Relaxed surfaces of BaSrCuSi (R3m)

Miller indices refer to the conventional cell with roughly a = 4.2 Å, c = 25.0 Å. A slab's termination, or an adsorbate's site, needn't be the most stable one. Unless it was free, the lattice is the bulk crystal's, which may come from another functional.

A (0001) slab (2 Ba, 2 Cu, 2 Si and 2 Sr atoms), relaxed in PBEsol with the first 2 atoms held:
8
Lattice="4.2167 0 0 -2.1083 3.6518 0 0 0 28.4153" pbc="T T F"
Sr 0 0 12.15
Ba 0 2.435 16.265
Ba 0 0 7.97
Cu 2.108 1.217 10.121
Si 0 2.435 10.073
Cu 0 0 18.497
Si 2.108 1.217 18.496
Sr 0 2.435 20.438

A (0 1 -1 11) slab (7 Ba, 7 Cu, 7 Si and 7 Sr atoms), relaxed in PBEsol with the first 10 atoms held:
28
Lattice="4.2167 0 0 2.1083 15.7882 0 0 0 29.0788" pbc="T T F"
Si 2.108 12.805 12.349
Cu 4.217 11.787 13.017
Sr 4.217 14.922 13.439
Ba 4.217 6.476 13.705
Si 4.217 9.708 14.284
Cu 2.108 8.69 14.952
Sr 2.108 11.825 15.374
Ba 2.108 3.379 15.64
Si 2.108 6.611 16.219
Cu 4.217 5.593 16.887
Ba 4.217 0.587 8.035
Si 4.217 3.532 9.045
Cu 2.108 2.491 9.435
Sr 2.108 5.625 9.52
Ba 4.217 12.829 9.899
Si 2.108 0.198 10.413
Cu 2.108 14.947 11.06
Sr 4.217 2.25 11.782
Ba 2.108 9.596 11.815
Ba 4.217 0.215 17.309
Sr 4.217 8.724 17.269
Si 4.217 3.469 18.147
Cu 2.108 2.417 18.783
Sr 2.108 5.539 19.178
Ba 4.217 12.887 19.52
Si 2.108 0.273 19.939
Cu 2.108 15.199 20.252
Sr 4.217 2.302 21.049

A (1 0 -1 10) slab (7 Ba, 7 Cu, 7 Si and 7 Sr atoms), relaxed in PBEsol with the first 10 atoms held:
28
Lattice="4.2167 0 0 0 14.77 0 0 0 29.644" pbc="T T F"
Si 0 5.238 12.344
Cu 2.108 6.257 13.011
Ba 2.108 2.987 13.471
Sr 2.108 11.413 14.105
Si 2.108 8.248 14.412
Cu 0 9.267 15.079
Ba 0 5.997 15.539
Sr 0 14.423 16.173
Si 0 11.257 16.481
Cu 2.108 12.276 17.148
Sr 0 2.015 8.039
Si 0 13.797 8.581
Ba 2.108 11.531 8.889
Cu 2.108 0.035 9.048
Sr 2.108 5.333 10.021
Si 2.108 2.195 10.283
Cu 0 3.214 10.947
Ba 0 14.672 11.57
Sr 0 8.4 12.065
Ba 2.108 9.001 17.562
Sr 2.108 2.699 18.01
Si 2.108 14.306 18.598
Cu 0 0.583 19.225
Ba 0 12.096 19.614
Sr 0 5.709 20.147
Si 0 2.658 20.501
Cu 2.108 3.528 20.841
Ba 2.108 0.575 21.702
